Relaxed point defects in SnSiGe6 (I-42m)

Each is one defect in a periodic cell, named by the atoms that it adds and removes. Nearby atoms may have rearranged, and its site needn't be the most stable one. Unless it was free, the lattice is the bulk crystal's, which may come from another functional.

One Sn vacancy (Ge36Si6Sn5, charge -2), loosely relaxed in r2SCAN+rVV10:
47
Lattice="2.8692 -8.6075 -5.7164 2.8692 8.6075 -5.7164 8.6075 -2.8692 5.7164" pbc="T T T"
Ge 5.685 -2.788 -8.677
Ge 4.443 -4.382 -7.221
Ge 7.083 -1.359 -7.22
Ge 4.39 1.342 -7.231
Si 5.667 -5.809 -5.676
Sn 8.609 -2.883 -5.715
Si 5.717 -0.018 -5.738
Si 11.533 -0.047 -5.688
Sn 2.878 2.873 -5.732
Ge 4.076 -7.407 -4.658
Ge 13.142 -4.051 -4.652
Ge 7.061 -4.434 -4.269
Ge 7.071 1.337 -4.276
Ge 4.398 4.415 -4.258
Ge 4.368 -1.348 -4.242
Ge 10.139 -1.349 -4.239
Ge 2.935 -5.828 -2.966
Ge 11.556 -2.945 -2.958
Ge 5.66 -8.548 -2.942
Ge 5.734 -2.882 -2.851
Ge 8.624 -5.752 -2.838
Ge 2.807 -0.058 -2.768
Ge 8.599 0.012 -2.846
Ge 5.746 2.866 -2.848
Ge 7.277 -7.325 -1.499
Ge 4.161 -4.226 -1.5
Ge 9.983 -4.193 -1.479
Ge 4.189 1.541 -1.47
Ge 9.937 1.56 -1.46
Ge 7.291 4.189 -1.455
Ge 7.262 -1.527 -1.445
Ge 10.186 -10.186 -1.191
Ge 1.254 -1.236 -1.153
Sn 11.475 -5.774 -0.001
Sn 5.751 -5.739 -0.011
Si 8.627 -2.872 0.016
Si 2.823 -2.809 -0.002
Sn 5.725 0.011 0.033
Si 8.69 2.93 0.085
Ge 9.941 -7.255 1.523
Ge 7.268 -4.225 1.481
Ge 4.21 -1.534 1.511
Ge 9.971 -1.512 1.49
Ge 7.3 1.525 1.478
Ge 8.655 -5.659 2.961
Ge 5.816 -2.842 2.954
Ge 8.583 -0.062 2.961

One Sn vacancy (Ge36Si6Sn5, charge -4), loosely relaxed in r2SCAN+rVV10:
47
Lattice="2.8692 -8.6075 -5.7164 2.8692 8.6075 -5.7164 8.6075 -2.8692 5.7164" pbc="T T T"
Ge 5.686 -2.804 -8.695
Ge 4.423 -4.381 -7.222
Ge 7.076 -1.355 -7.223
Ge 4.383 1.352 -7.229
Si 5.721 -0.01 -5.756
Si 5.638 -5.822 -5.716
Sn 8.59 -2.883 -5.729
Sn 2.873 2.855 -5.705
Ge 4.032 -7.438 -4.688
Ge 13.167 -4.077 -4.631
Ge 7.04 -4.453 -4.28
Ge 10.144 -1.344 -4.259
Ge 7.08 1.336 -4.275
Ge 4.365 -1.326 -4.235
Ge 4.418 4.405 -4.25
Ge 5.643 -8.552 -3.002
Ge 2.925 -5.83 -3.014
Ge 11.567 -2.932 -2.99
Ge 8.609 -5.752 -2.86
Ge 5.733 -2.887 -2.869
Ge 8.613 0.001 -2.859
Ge 5.754 2.863 -2.853
Ge 2.787 -0.075 -2.748
Ge 7.23 -7.309 -1.496
Ge 4.163 -4.244 -1.495
Ge 9.988 -4.196 -1.493
Ge 4.198 1.52 -1.461
Ge 7.309 4.208 -1.454
Ge 7.254 -1.523 -1.441
Ge 9.954 1.552 -1.446
Ge 10.254 -10.193 -1.058
Ge 1.245 -1.216 -1.033
Si 8.644 -8.637 -0.046
Sn 11.472 -5.765 -0.001
Sn 5.765 -5.713 -0.008
Si 8.627 -2.876 0.002
Si 2.834 -2.822 -0.042
Sn 5.734 0.014 0.043
Si 8.698 2.945 0.053
Ge 9.9 -7.252 1.511
Ge 7.285 -4.207 1.526
Ge 4.222 -1.57 1.521
Ge 9.949 -1.527 1.514
Ge 7.333 1.534 1.487
Ge 8.696 -5.643 2.991
Ge 5.851 -2.781 2.981
Ge 8.554 -0.064 2.966

One Sn vacancy (Ge36Si6Sn5, charge -1, atomic moments summing to 0.6 μB), loosely relaxed in r2SCAN+rVV10:
47
Lattice="2.8692 -8.6075 -5.7164 2.8692 8.6075 -5.7164 8.6075 -2.8692 5.7164" pbc="T T T"
Ge 5.694 -2.773 -8.709
Ge 4.438 -4.356 -7.245
Ge 7.06 -1.345 -7.233
Ge 4.384 1.334 -7.234
Si 5.686 -5.769 -5.704
Sn 2.871 -2.89 -5.722
Sn 8.61 -2.874 -5.745
Si 5.704 -0.016 -5.727
Si 11.496 -0.002 -5.682
Sn 2.874 2.869 -5.724
Si 5.73 5.759 -5.684
Ge 4.094 -7.359 -4.714
Ge 13.11 -4.091 -4.708
Ge 7.067 -4.409 -4.28
Ge 10.125 -1.343 -4.256
Ge 7.074 1.331 -4.276
Ge 4.405 4.392 -4.25
Ge 4.359 -1.351 -4.223
Ge 5.643 -8.555 -2.962
Ge 2.908 -5.829 -2.97
Ge 11.567 -2.926 -2.992
Ge 8.623 -5.738 -2.853
Ge 5.739 -2.876 -2.847
Ge 8.592 -0.001 -2.846
Ge 5.747 2.848 -2.845
Ge 2.798 -0.046 -2.744
Ge 11.523 2.957 -2.72
Ge 8.708 5.753 -2.726
Ge 7.255 -7.294 -1.526
Ge 4.175 -4.239 -1.513
Ge 10 -4.193 -1.504
Ge 4.199 1.537 -1.459
Ge 9.932 1.537 -1.462
Ge 7.288 4.17 -1.457
Ge 7.26 -1.528 -1.436
Ge 10.168 -10.152 -1.127
Ge 1.309 -1.284 -1.099
Sn 5.753 -5.734 0.009
Si 8.639 -2.873 0.007
Sn 5.72 -0.004 0.045
Si 8.666 2.888 0.077
Ge 9.94 -7.234 1.518
Ge 7.292 -4.218 1.491
Ge 4.227 -1.547 1.537
Ge 9.968 -1.523 1.5
Ge 7.286 1.5 1.498
Ge 8.591 -0.076 2.979

One Sn vacancy (Ge36Si6Sn5, charge -3, atomic moments summing to 0.6 μB), loosely relaxed in r2SCAN+rVV10:
47
Lattice="2.8692 -8.6075 -5.7164 2.8692 8.6075 -5.7164 8.6075 -2.8692 5.7164" pbc="T T T"
Ge 5.684 -2.794 -8.685
Ge 4.438 -4.382 -7.216
Ge 7.086 -1.357 -7.227
Ge 4.389 1.349 -7.23
Si 5.727 -0.014 -5.754
Si 5.662 -5.812 -5.693
Sn 8.604 -2.879 -5.723
Sn 2.877 2.865 -5.72
Ge 4.062 -7.407 -4.66
Ge 13.134 -4.07 -4.628
Ge 7.056 -4.439 -4.27
Ge 7.074 1.34 -4.274
Ge 4.406 4.414 -4.252
Ge 4.372 -1.334 -4.245
Ge 10.142 -1.344 -4.244
Ge 5.659 -8.552 -2.973
Ge 2.932 -5.82 -2.985
Ge 11.553 -2.937 -2.965
Ge 5.732 -2.883 -2.86
Ge 8.602 0.008 -2.853
Ge 5.748 2.868 -2.85
Ge 8.619 -5.755 -2.848
Ge 2.804 -0.071 -2.765
Ge 7.259 -7.322 -1.498
Ge 4.163 -4.231 -1.491
Ge 9.98 -4.195 -1.478
Ge 4.193 1.531 -1.467
Ge 9.946 1.556 -1.456
Ge 7.3 4.198 -1.453
Ge 7.258 -1.526 -1.44
Ge 10.21 -10.182 -1.143
Ge 1.251 -1.229 -1.109
Si 8.655 -8.646 -0.002
Sn 11.473 -5.772 0
Sn 5.759 -5.729 -0.014
Si 8.623 -2.876 0.015
Si 2.825 -2.816 -0.024
Sn 5.722 0.006 0.039
Si 8.69 2.93 0.067
Ge 9.922 -7.256 1.52
Ge 7.274 -4.224 1.505
Ge 4.211 -1.558 1.515
Ge 9.962 -1.521 1.503
Ge 7.311 1.525 1.479
Ge 8.676 -5.655 2.968
Ge 5.829 -2.818 2.961
Ge 8.574 -0.058 2.959

One Ge vacancy (Ge35Si6Sn6, charge -2), loosely relaxed in r2SCAN+rVV10:
47
Lattice="2.8692 -8.6075 -5.7164 2.8692 8.6075 -5.7164 8.6075 -2.8692 5.7164" pbc="T T T"
Ge 5.725 -2.868 -8.591
Ge 4.678 1.644 -7.527
Ge 7.055 -1.31 -7.195
Ge 4.401 -4.374 -7.146
Si 5.663 0.074 -5.781
Sn 2.956 2.776 -5.799
Si 5.701 -5.799 -5.682
Sn 8.585 -2.855 -5.706
Sn 2.928 -8.537 -5.635
Ge 7.048 -4.385 -4.258
Ge 12.802 -4.354 -4.251
Ge 4.433 -1.352 -4.283
Ge 10.146 -1.359 -4.251
Ge 7.09 1.338 -4.308
Ge 4.383 4.395 -4.293
Ge 4.219 -6.854 -4.06
Ge 5.696 -8.55 -2.875
Ge 2.881 -0.029 -2.861
Ge 8.623 0.01 -2.862
Ge 5.736 2.862 -2.886
Ge 8.592 -5.737 -2.839
Ge 5.677 -2.935 -2.779
Ge 11.541 -2.814 -2.751
Ge 8.612 5.741 -2.844
Ge 3.912 -4.458 -1.782
Ge 7.274 -1.548 -1.491
Ge 4.215 1.518 -1.464
Ge 7.249 4.214 -1.465
Ge 9.945 -9.959 -1.435
Ge 7.236 -7.249 -1.428
Ge 9.961 -4.224 -1.448
Ge 1.537 -1.524 -1.417
Ge 9.98 1.523 -1.441
Sn 5.647 -5.643 -0.081
Si 2.938 -2.942 -0.045
Si 8.616 -2.88 0.024
Sn 5.748 -0.018 0.002
Si 8.609 2.878 0.007
Si 8.645 -8.574 0.059
Sn 11.422 -5.808 0.104
Ge 7.251 -4.252 1.443
Ge 4.191 -1.536 1.45
Ge 9.979 -1.508 1.457
Ge 7.269 1.525 1.471
Ge 10.113 -7.485 1.684
Ge 8.666 -5.781 2.871
Ge 8.622 0 2.881

One Ge vacancy (Ge35Si6Sn6, charge -4), loosely relaxed in r2SCAN+rVV10:
47
Lattice="2.8692 -8.6075 -5.7164 2.8692 8.6075 -5.7164 8.6075 -2.8692 5.7164" pbc="T T T"
Ge 5.731 -2.883 -8.569
Ge 4.704 1.596 -7.465
Ge 7.084 -1.332 -7.174
Ge 4.392 -4.391 -7.119
Si 5.669 0.043 -5.793
Sn 2.964 2.798 -5.824
Si 5.678 -5.825 -5.664
Sn 8.602 -2.863 -5.697
Sn 2.956 -8.498 -5.604
Ge 7.053 -4.41 -4.255
Ge 4.424 -1.366 -4.276
Ge 10.185 -1.341 -4.257
Ge 7.088 1.326 -4.31
Ge 4.388 4.402 -4.295
Ge 12.822 -4.362 -4.247
Ge 4.186 -6.802 -3.942
Ge 5.689 -8.552 -2.925
Ge 2.885 -0.022 -2.868
Ge 8.619 0.006 -2.88
Ge 5.749 2.861 -2.898
Ge 8.596 -5.739 -2.841
Ge 5.66 -2.948 -2.803
Ge 11.561 -2.807 -2.775
Ge 3.882 -4.482 -1.779
Ge 7.255 -1.547 -1.49
Ge 4.211 1.541 -1.456
Ge 9.98 1.533 -1.455
Ge 7.258 4.222 -1.465
Ge 9.95 -9.936 -1.404
Ge 7.236 -7.284 -1.437
Ge 9.99 -4.226 -1.435
Ge 1.489 -1.499 -1.423
Sn 5.633 -5.659 -0.126
Si 2.919 -2.936 -0.101
Si 8.604 -2.875 -0.006
Sn 5.735 -0.019 -0.001
Si 8.616 2.875 -0.007
Si 8.673 -8.503 0.056
Sn 11.398 -5.825 0.119
Ge 7.223 -4.232 1.438
Ge 9.986 -1.513 1.435
Ge 4.16 -1.55 1.451
Ge 7.27 1.524 1.471
Ge 10.149 -7.51 1.785
Ge 8.647 -5.759 2.8
Ge 5.744 -2.837 2.853
Ge 8.633 -0.006 2.869

One Ge vacancy (Ge35Si6Sn6, charge -1, atomic moments summing to 0.6 μB), loosely relaxed in r2SCAN+rVV10:
47
Lattice="2.8692 -8.6075 -5.7164 2.8692 8.6075 -5.7164 8.6075 -2.8692 5.7164" pbc="T T T"
Ge 5.725 -2.877 -8.59
Ge 8.604 0.014 -8.557
Ge 4.648 1.615 -7.589
Ge 7.065 -1.337 -7.189
Ge 4.396 -4.382 -7.137
Si 5.679 0.089 -5.819
Sn 2.963 2.786 -5.835
Sn 8.591 -2.873 -5.701
Sn 2.921 -8.538 -5.607
Si 5.687 -5.778 -5.644
Sn 2.828 -2.945 -5.593
Si 11.537 0.019 -5.619
Ge 4.427 -1.319 -4.303
Ge 7.072 1.354 -4.318
Ge 4.384 4.381 -4.304
Ge 7.058 -4.384 -4.236
Ge 12.797 -4.376 -4.247
Ge 10.143 -1.375 -4.247
Ge 4.258 -6.914 -4.004
Ge 2.876 -0.011 -2.868
Ge 8.621 0.019 -2.882
Ge 5.723 2.863 -2.876
Ge 8.595 -5.748 -2.826
Ge 5.696 -2.899 -2.796
Ge 11.522 -2.849 -2.759
Ge 8.614 5.74 -2.834
Ge 3.935 -4.424 -1.836
Ge 7.273 -1.519 -1.496
Ge 9.966 1.527 -1.453
Ge 7.251 4.209 -1.467
Ge 9.963 -9.953 -1.431
Ge 7.255 -7.259 -1.403
Ge 9.955 -4.245 -1.428
Ge 1.534 -1.509 -1.424
Ge 4.193 1.523 -1.446
Sn 5.634 -5.643 -0.101
Si 2.921 -2.941 -0.062
Si 8.614 -2.869 0.008
Sn 5.743 -0.007 0.004
Si 8.601 2.87 0.008
Ge 7.238 -4.23 1.418
Ge 4.205 -1.553 1.432
Ge 9.986 -1.505 1.433
Ge 7.266 1.522 1.477
Ge 10.098 -7.446 1.738
Ge 8.636 -5.743 2.878
Ge 8.63 0.001 2.873

One Ge vacancy (Ge35Si6Sn6, charge -3, atomic moments summing to 0.6 μB), loosely relaxed in r2SCAN+rVV10:
47
Lattice="2.8692 -8.6075 -5.7164 2.8692 8.6075 -5.7164 8.6075 -2.8692 5.7164" pbc="T T T"
Ge 5.728 -2.877 -8.585
Ge 4.682 1.606 -7.484
Ge 7.066 -1.321 -7.184
Ge 4.395 -4.381 -7.134
Si 5.667 0.057 -5.784
Sn 2.959 2.782 -5.813
Si 5.696 -5.81 -5.68
Sn 8.593 -2.859 -5.702
Sn 2.946 -8.515 -5.621
Ge 7.049 -4.397 -4.254
Ge 12.814 -4.356 -4.251
Ge 4.43 -1.359 -4.275
Ge 10.168 -1.351 -4.255
Ge 7.095 1.333 -4.313
Ge 4.385 4.398 -4.297
Ge 4.209 -6.825 -4.012
Ge 5.688 -8.55 -2.898
Ge 2.878 -0.028 -2.865
Ge 8.623 0.007 -2.873
Ge 5.747 2.861 -2.898
Ge 8.588 -5.74 -2.837
Ge 5.673 -2.938 -2.788
Ge 11.548 -2.815 -2.764
Ge 3.905 -4.457 -1.771
Ge 7.27 -1.547 -1.488
Ge 4.215 1.53 -1.468
Ge 7.256 4.218 -1.465
Ge 9.945 -9.952 -1.419
Ge 7.229 -7.265 -1.43
Ge 9.974 -4.228 -1.445
Ge 1.513 -1.513 -1.413
Ge 9.98 1.525 -1.445
Sn 5.641 -5.645 -0.105
Si 2.932 -2.933 -0.066
Si 8.613 -2.882 0.01
Sn 5.74 -0.019 -0.002
Si 8.613 2.875 0.001
Si 8.654 -8.541 0.052
Sn 11.411 -5.812 0.109
Ge 7.241 -4.248 1.442
Ge 9.98 -1.509 1.449
Ge 4.177 -1.538 1.457
Ge 7.266 1.526 1.473
Ge 10.121 -7.488 1.721
Ge 8.657 -5.77 2.845
Ge 5.746 -2.854 2.859
Ge 8.622 -0.003 2.876

One Ge vacancy (Ge35Si6Sn6, charge +1, atomic moments summing to 0.6 μB), relaxed in r2SCAN+rVV10:
47
Lattice="2.8692 -8.6075 -5.7164 2.8692 8.6075 -5.7164 8.6075 -2.8692 5.7164" pbc="T T T"
Ge 8.475 -0.105 -8.688
Ge 5.621 2.724 -8.71
Ge 5.739 -2.846 -8.603
Ge 4.37 -4.401 -7.274
Ge 7.052 -1.382 -7.159
Ge 4.333 1.317 -7.173
Si 5.56 -5.914 -5.822
Sn 8.546 -2.967 -5.694
Si 5.685 -0.03 -5.71
Si 11.403 -0.011 -5.729
Sn 8.593 2.845 -5.738
Sn 2.862 2.898 -5.702
Sn 3.624 -7.847 -5.08
Ge 13.018 -4.18 -4.353
Ge 6.927 -4.544 -4.308
Ge 4.346 -1.415 -4.278
Ge 10.079 -1.382 -4.266
Ge 7.068 1.317 -4.279
Ge 4.417 4.393 -4.247
Ge 8.571 -5.782 -2.913
Ge 5.701 -2.93 -2.887
Ge 11.464 -2.896 -2.882
Ge 2.858 -0.021 -2.877
Ge 8.583 -0.008 -2.866
Ge 5.771 2.86 -2.869
Ge 7.174 -7.314 -1.601
Ge 4.147 -4.319 -1.579
Ge 9.914 -4.253 -1.519
Ge 7.235 -1.559 -1.498
Ge 4.215 1.516 -1.529
Ge 9.952 1.531 -1.48
Ge 7.279 4.215 -1.467
Ge 10.116 -9.949 -1.289
Ge 1.534 -1.353 -1.268
Sn 11.436 -5.788 -0.049
Si 2.907 -2.899 0.005
Si 8.602 -2.881 -0.042
Sn 5.74 0.004 -0.03
Si 8.707 2.949 0.007
Ge 7.276 -4.22 1.441
Ge 9.945 -1.544 1.435
Ge 7.291 1.562 1.405
Ge 9.866 -7.237 1.456
Ge 4.284 -1.567 1.48
Ge 8.583 -0.019 2.826
Ge 8.63 -5.635 2.976
Ge 5.856 -2.864 2.98

One Si vacancy (Ge36Si5Sn6, charge -2), loosely relaxed in r2SCAN+rVV10:
47
Lattice="2.8692 -8.6075 -5.7164 2.8692 8.6075 -5.7164 8.6075 -2.8692 5.7164" pbc="T T T"
Ge 5.751 -2.803 -8.527
Ge 8.557 -0.02 -8.521
Ge 5.736 2.814 -8.52
Ge 4.374 -4.339 -7.153
Ge 4.675 1.046 -7.069
Ge 6.766 -1.002 -7.029
Si 5.754 -5.723 -5.752
Sn 8.502 -2.751 -5.762
Sn 2.886 -8.605 -5.699
Sn 2.983 2.763 -5.735
Si 5.737 5.714 -5.714
Sn 2.956 -2.795 -5.564
Sn 8.532 2.789 -5.618
Ge 4.683 -1.042 -4.493
Ge 6.806 1.043 -4.523
Ge 4.43 -7.054 -4.263
Ge 7.07 -4.355 -4.268
Ge 12.804 -4.415 -4.263
Ge 10.121 -1.336 -4.25
Ge 4.396 4.387 -4.226
Ge 8.605 -5.72 -2.851
Ge 5.678 -2.81 -2.916
Ge 2.943 -0.064 -2.921
Ge 8.544 0.054 -2.924
Ge 5.803 2.79 -2.946
Ge 11.523 -2.871 -2.823
Ge 11.483 2.865 -2.832
Ge 9.968 -9.944 -1.453
Ge 7.232 -7.228 -1.456
Ge 4.249 -4.226 -1.457
Ge 1.552 -1.51 -1.461
Ge 7.269 -1.542 -1.497
Ge 4.218 1.53 -1.499
Ge 9.955 1.479 -1.473
Ge 7.22 4.218 -1.497
Ge 9.985 -4.243 -1.435
Si 8.604 -8.593 0
Si 8.616 -2.873 -0.009
Sn 5.724 -0.015 -0.013
Si 8.59 2.862 -0.001
Ge 7.26 -4.235 1.437
Ge 9.957 -7.272 1.486
Ge 4.195 -1.529 1.48
Ge 9.977 -1.539 1.47
Ge 7.247 1.517 1.46
Ge 5.75 -2.869 2.859
Ge 8.628 0.022 2.865

One Si vacancy (Ge36Si5Sn6, charge -4), loosely relaxed in r2SCAN+rVV10:
47
Lattice="2.8692 -8.6075 -5.7164 2.8692 8.6075 -5.7164 8.6075 -2.8692 5.7164" pbc="T T T"
Sn 5.756 -0.009 -11.401
Ge 5.817 -2.792 -8.49
Ge 8.548 -0.066 -8.484
Ge 5.686 2.814 -8.492
Ge 4.39 -4.351 -7.155
Ge 6.81 -1.059 -6.879
Ge 4.665 1.103 -6.891
Sn 8.549 -2.805 -5.806
Sn 2.926 2.835 -5.813
Si 5.735 -5.745 -5.719
Si 11.466 0.005 -5.712
Si 5.743 5.722 -5.725
Sn 2.953 -2.784 -5.612
Sn 8.516 2.786 -5.63
Ge 6.74 1.014 -4.593
Ge 4.697 -1.072 -4.5
Ge 7.091 -4.373 -4.262
Ge 4.408 -7.077 -4.203
Ge 12.812 -4.406 -4.198
Ge 10.126 -1.377 -4.243
Ge 4.365 4.392 -4.243
Ge 2.946 -0.049 -2.957
Ge 8.515 0.059 -2.999
Ge 5.799 2.783 -2.991
Ge 8.605 -5.728 -2.854
Ge 5.688 -2.824 -2.932
Ge 11.482 2.865 -2.851
Ge 11.568 -2.785 -2.781
Ge 4.242 -4.226 -1.466
Ge 9.998 -4.217 -1.454
Ge 1.556 -1.502 -1.476
Ge 7.272 -1.532 -1.512
Ge 4.204 1.544 -1.503
Ge 9.906 1.497 -1.488
Ge 7.221 4.193 -1.489
Ge 9.962 -9.952 -1.444
Ge 7.237 -7.248 -1.446
Si 8.614 -2.862 -0.027
Sn 5.735 -0.003 -0.037
Si 8.612 2.889 -0.019
Ge 7.264 -4.233 1.431
Ge 9.98 -1.512 1.447
Ge 9.982 -7.269 1.473
Ge 4.201 -1.512 1.475
Ge 7.262 1.527 1.454
Ge 5.749 -2.882 2.847
Ge 8.628 0.006 2.858

One Si vacancy (Ge36Si5Sn6, charge -1, atomic moments summing to 0.6 μB), loosely relaxed in r2SCAN+rVV10:
47
Lattice="2.8692 -8.6075 -5.7164 2.8692 8.6075 -5.7164 8.6075 -2.8692 5.7164" pbc="T T T"
Sn 5.742 0.004 -11.414
Ge 5.731 -2.842 -8.613
Ge 8.569 -0.01 -8.575
Ge 5.748 2.842 -8.585
Ge 4.393 -4.343 -7.186
Ge 6.771 -1.051 -7.171
Ge 4.666 1.065 -7.196
Sn 8.483 -2.722 -5.763
Si 5.75 -5.685 -5.731
Sn 3.008 -2.731 -5.653
Sn 3.002 2.716 -5.749
Sn 8.482 2.731 -5.653
Si 5.74 5.708 -5.728
Ge 4.433 -7.044 -4.287
Ge 12.78 -4.426 -4.294
Ge 10.124 -1.306 -4.273
Ge 4.672 -1.057 -4.287
Ge 6.795 1.029 -4.341
Ge 4.402 4.366 -4.259
Ge 7.084 -4.336 -4.245
Ge 8.611 -5.721 -2.853
Ge 11.496 -2.869 -2.885
Ge 8.575 0.008 -2.851
Ge 5.758 2.821 -2.885
Ge 8.605 5.731 -2.856
Ge 5.733 -2.826 -2.832
Ge 2.916 0 -2.836
Ge 11.495 2.854 -2.838
Ge 9.961 -9.946 -1.462
Ge 7.233 -7.244 -1.476
Ge 4.234 -4.243 -1.458
Ge 9.977 -4.21 -1.457
Ge 9.989 1.469 -1.461
Ge 7.212 4.237 -1.478
Ge 7.299 -1.553 -1.426
Ge 1.541 -1.512 -1.449
Ge 4.208 1.565 -1.442
Si 8.619 -8.571 -0.02
Si 8.608 -2.915 0.036
Sn 5.727 -0.006 -0.007
Si 8.584 2.847 -0.024
Ge 9.999 -7.216 1.441
Ge 7.225 -4.278 1.464
Ge 4.2 -1.541 1.463
Ge 9.975 -1.542 1.482
Ge 7.252 1.522 1.464
Ge 8.62 0.015 2.859

One Si vacancy (Ge36Si5Sn6, charge -3, atomic moments summing to 0.6 μB), loosely relaxed in r2SCAN+rVV10:
47
Lattice="2.8692 -8.6075 -5.7164 2.8692 8.6075 -5.7164 8.6075 -2.8692 5.7164" pbc="T T T"
Sn 5.749 -0.006 -11.402
Ge 5.779 -2.807 -8.53
Ge 8.558 -0.041 -8.515
Ge 5.71 2.825 -8.519
Ge 4.384 -4.344 -7.158
Ge 6.796 -1.05 -6.985
Ge 4.663 1.083 -7.015
Sn 8.522 -2.779 -5.786
Sn 2.965 2.795 -5.776
Si 5.746 -5.728 -5.735
Si 11.463 0.005 -5.715
Si 5.741 5.714 -5.721
Sn 2.953 -2.784 -5.595
Sn 8.53 2.784 -5.608
Ge 4.675 -1.068 -4.47
Ge 6.783 1.039 -4.534
Ge 7.077 -4.359 -4.258
Ge 10.109 -1.354 -4.251
Ge 4.42 -7.06 -4.235
Ge 12.799 -4.41 -4.229
Ge 4.384 4.383 -4.236
Ge 5.802 2.795 -2.96
Ge 8.602 -5.721 -2.851
Ge 5.68 -2.819 -2.908
Ge 2.935 -0.058 -2.925
Ge 8.536 0.058 -2.95
Ge 11.532 -2.821 -2.819
Ge 11.481 2.861 -2.845
Ge 7.233 -7.239 -1.45
Ge 4.25 -4.237 -1.452
Ge 1.546 -1.511 -1.462
Ge 7.282 -1.542 -1.502
Ge 4.21 1.542 -1.5
Ge 9.942 1.482 -1.474
Ge 7.221 4.205 -1.482
Ge 9.961 -9.95 -1.449
Ge 9.992 -4.223 -1.45
Si 8.624 -2.865 -0.012
Sn 5.737 -0.008 -0.032
Si 8.607 2.87 -0.01
Ge 7.267 -4.228 1.439
Ge 9.967 -7.266 1.466
Ge 4.202 -1.519 1.47
Ge 9.987 -1.521 1.462
Ge 7.256 1.526 1.462
Ge 5.743 -2.879 2.854
Ge 8.628 0.012 2.861

One interstitial Sn atom (Ge36Si6Sn7, charge -2), loosely relaxed in r2SCAN+rVV10:
49
Lattice="2.8692 -8.6075 -5.7164 2.8692 8.6075 -5.7164 8.6075 -2.8692 5.7164" pbc="T T T"
Sn 5.763 0.025 -11.326
Ge 6.654 -3.426 -7.893
Ge 7.256 -1.269 -7.051
Ge 4.378 1.482 -7.09
Ge 3.715 -5.211 -6.415
Si 6.075 -5.234 -6.243
Si 5.728 0.009 -5.763
Sn 8.767 -2.774 -5.58
Ge 4.574 -6.944 -4.381
Ge 7.19 1.26 -4.358
Ge 7.122 -4.348 -4.283
Ge 12.544 -4.215 -4.304
Ge 4.361 -1.336 -4.32
Ge 4.619 4.343 -4.314
Ge 10.23 -1.209 -4.146
Sn 13.005 -6.536 -3.256
Ge 2.881 -5.765 -2.958
Ge 5.831 2.713 -3.047
Ge 5.736 -8.598 -2.902
Ge 8.565 -5.743 -2.904
Ge 5.717 -2.861 -2.936
Ge 2.77 -0.033 -2.924
Ge 11.412 2.846 -2.867
Ge 8.497 5.652 -2.892
Ge 11.454 -2.73 -2.758
Ge 8.605 0.022 -2.841
Ge 4.186 1.538 -1.654
Ge 7.084 4.185 -1.556
Ge 7.293 -7.299 -1.5
Ge 4.214 -4.227 -1.55
Ge 9.863 -4.153 -1.513
Ge 1.45 -1.532 -1.45
Ge 7.18 -1.492 -1.496
Ge 9.82 -10.102 -1.45
Ge 9.853 1.61 -1.421
Sn 5.768 -5.745 -0.09
Sn 11.47 -5.677 -0.143
Si 2.92 -2.863 -0.104
Sn 5.593 0.026 -0.084
Si 8.434 2.974 -0.061
Si 8.647 -8.577 -0.011
Si 8.498 -2.869 -0.049
Sn 11.372 0.142 0.112
Ge 9.966 -7.18 1.435
Ge 4.182 -1.542 1.443
Ge 9.853 -1.546 1.415
Ge 7.13 1.524 1.365
Ge 7.213 -4.229 1.459
Ge 8.376 -0.118 2.787

One interstitial Sn atom (Ge36Si6Sn7, charge -4), relaxed in r2SCAN+rVV10:
49
Lattice="2.8692 -8.6075 -5.7164 2.8692 8.6075 -5.7164 8.6075 -2.8692 5.7164" pbc="T T T"
Ge 5.757 -2.734 -8.681
Ge 4.297 -4.192 -7.37
Ge 4.407 1.302 -7.264
Ge 7.139 -1.339 -7.214
Si 5.738 -0.058 -5.777
Sn 2.923 2.875 -5.823
Si 5.651 5.742 -5.775
Si 5.697 -5.497 -5.75
Sn 8.554 -2.924 -5.671
Sn 8.543 2.867 -5.734
Si 11.246 -0.017 -5.648
Ge 12.973 -4.16 -4.474
Ge 4.565 -1.638 -4.377
Ge 4.44 -6.993 -4.347
Ge 7.012 1.302 -4.251
Ge 4.365 4.404 -4.26
Ge 7.131 -4.498 -4.155
Ge 10.006 -1.363 -4.144
Ge 10.946 -6.679 -3.517
Ge 3.118 -0.324 -2.999
Ge 5.719 -8.583 -2.928
Ge 2.851 -5.775 -2.933
Ge 8.726 -5.805 -2.895
Ge 11.437 -2.941 -2.887
Ge 5.546 2.74 -2.878
Ge 11.366 2.814 -2.914
Ge 5.819 -2.987 -2.814
Ge 8.435 -0.081 -2.77
Ge 8.238 5.578 -2.832
Ge 1.267 2.087 -2.35
Ge 1.492 -1.592 -1.599
Ge 3.819 1.578 -1.616
Ge 7.234 -7.23 -1.501
Ge 4.136 -4.222 -1.494
Ge 9.845 1.506 -1.458
Ge 9.443 -10.069 -1.419
Ge 9.709 -4.053 -1.395
Ge 7.068 3.995 -1.403
Ge 6.936 -1.378 -1.282
Sn 11.313 -5.682 -0.075
Si 8.635 2.9 0.055
Si 8.391 -2.641 0.154
Sn 5.59 0.499 0.152
Ge 10.341 -1.831 1.248
Ge 4.165 -1.463 1.321
Ge 9.876 -7.303 1.418
Ge 7.12 -4.176 1.521
Sn 7.509 -0.598 2.026
Sn 8.729 -2.567 5.328
